Relaxed crystal structures

Cs3Ca2Br7 (I4/mmm), relaxed in r2SCAN0:
{"group": "I4/mmm", "cell": {"a": 5.688, "c": 29.317}, "sites": [["Br", "2a", 0, 0, 0], ["Br", "4e", 0, 0, 0.1955], ["Br", "8g", 0, 0.5, 0.095], ["Ca", "4e", 0, 0, 0.0984], ["Cs", "2b", 0, 0, 0.5], ["Cs", "4e", 0, 0, 0.3181]]}

Sr3Hf2O7 (I4/mmm), relaxed in r2SCAN0:
{"group": "I4/mmm", "cell": {"a": 4.092, "c": 20.821}, "sites": [["O", "2a", 0, 0, 0], ["O", "4e", 0, 0, 0.1985], ["O", "8g", 0, 0.5, 0.0979], ["Hf", "4e", 0, 0, 0.0996], ["Sr", "2b", 0, 0, 0.5], ["Sr", "4e", 0, 0, 0.3134]]}

Sr3Sc2O5Cl2 (I4/mmm), relaxed in r2SCAN0:
{"group": "I4/mmm", "cell": {"a": 4.092, "c": 23.568}, "sites": [["O", "2a", 0, 0, 0], ["Cl", "4e", 0, 0, 0.2051], ["O", "8g", 0, 0.5, 0.0942], ["Sc", "4e", 0, 0, 0.0833], ["Sr", "2b", 0, 0, 0.5], ["Sr", "4e", 0, 0, 0.3417]]}

Cs3Sr2Cl7 (I4/mmm), relaxed in r2SCAN0:
{"group": "I4/mmm", "cell": {"a": 5.643, "c": 28.564}, "sites": [["Cl", "2a", 0, 0, 0], ["Cl", "4e", 0, 0, 0.1989], ["Cl", "8g", 0, 0.5, 0.0963], ["Sr", "4e", 0, 0, 0.0999], ["Cs", "2b", 0, 0, 0.5], ["Cs", "4e", 0, 0, 0.3175]]}

Sr3Sc2O5Br2 (I4/mmm), relaxed in r2SCAN0:
{"group": "I4/mmm", "cell": {"a": 4.105, "c": 25.176}, "sites": [["O", "2a", 0, 0, 0], ["Br", "4e", 0, 0, 0.1999], ["O", "8g", 0, 0.5, 0.0878], ["Sc", "4e", 0, 0, 0.0778], ["Sr", "2b", 0, 0, 0.5], ["Sr", "4e", 0, 0, 0.3524]]}

Cs3Ca2Br4Cl3 (I4/mmm), relaxed in r2SCAN0:
{"group": "I4/mmm", "cell": {"a": 5.704, "c": 27.826}, "sites": [["Cl", "2a", 0, 0, 0], ["Cl", "4e", 0, 0, 0.1939], ["Br", "8g", 0, 0.5, 0.0947], ["Ca", "4e", 0, 0, 0.0977], ["Cs", "2b", 0, 0, 0.5], ["Cs", "4e", 0, 0, 0.3162]]}

Cs3Sr2Br2Cl5 (I4/mmm), relaxed in r2SCAN0:
{"group": "I4/mmm", "cell": {"a": 5.642, "c": 29.421}, "sites": [["Cl", "2a", 0, 0, 0], ["Br", "4e", 0, 0, 0.1986], ["Cl", "8g", 0, 0.5, 0.0936], ["Sr", "4e", 0, 0, 0.0967], ["Cs", "2b", 0, 0, 0.5], ["Cs", "4e", 0, 0, 0.3202]]}

Ba3Al2O5Br2 (I4/mmm), relaxed in r2SCAN0:
{"group": "I4/mmm", "cell": {"a": 3.902, "c": 28.157}, "sites": [["O", "2a", 0, 0, 0], ["Br", "4e", 0, 0, 0.1975], ["O", "8g", 0, 0.5, 0.0748], ["Al", "4e", 0, 0, 0.0633], ["Ba", "2b", 0, 0, 0.5], ["Ba", "4e", 0, 0, 0.3602]]}

Ba3Sc2O5Cl2 (I4/mmm), relaxed in r2SCAN0:
{"group": "I4/mmm", "cell": {"a": 4.195, "c": 24.582}, "sites": [["O", "2a", 0, 0, 0], ["Cl", "4e", 0, 0, 0.203], ["O", "8g", 0, 0.5, 0.0904], ["Sc", "4e", 0, 0, 0.0799], ["Ba", "2b", 0, 0, 0.5], ["Ba", "4e", 0, 0, 0.3414]]}
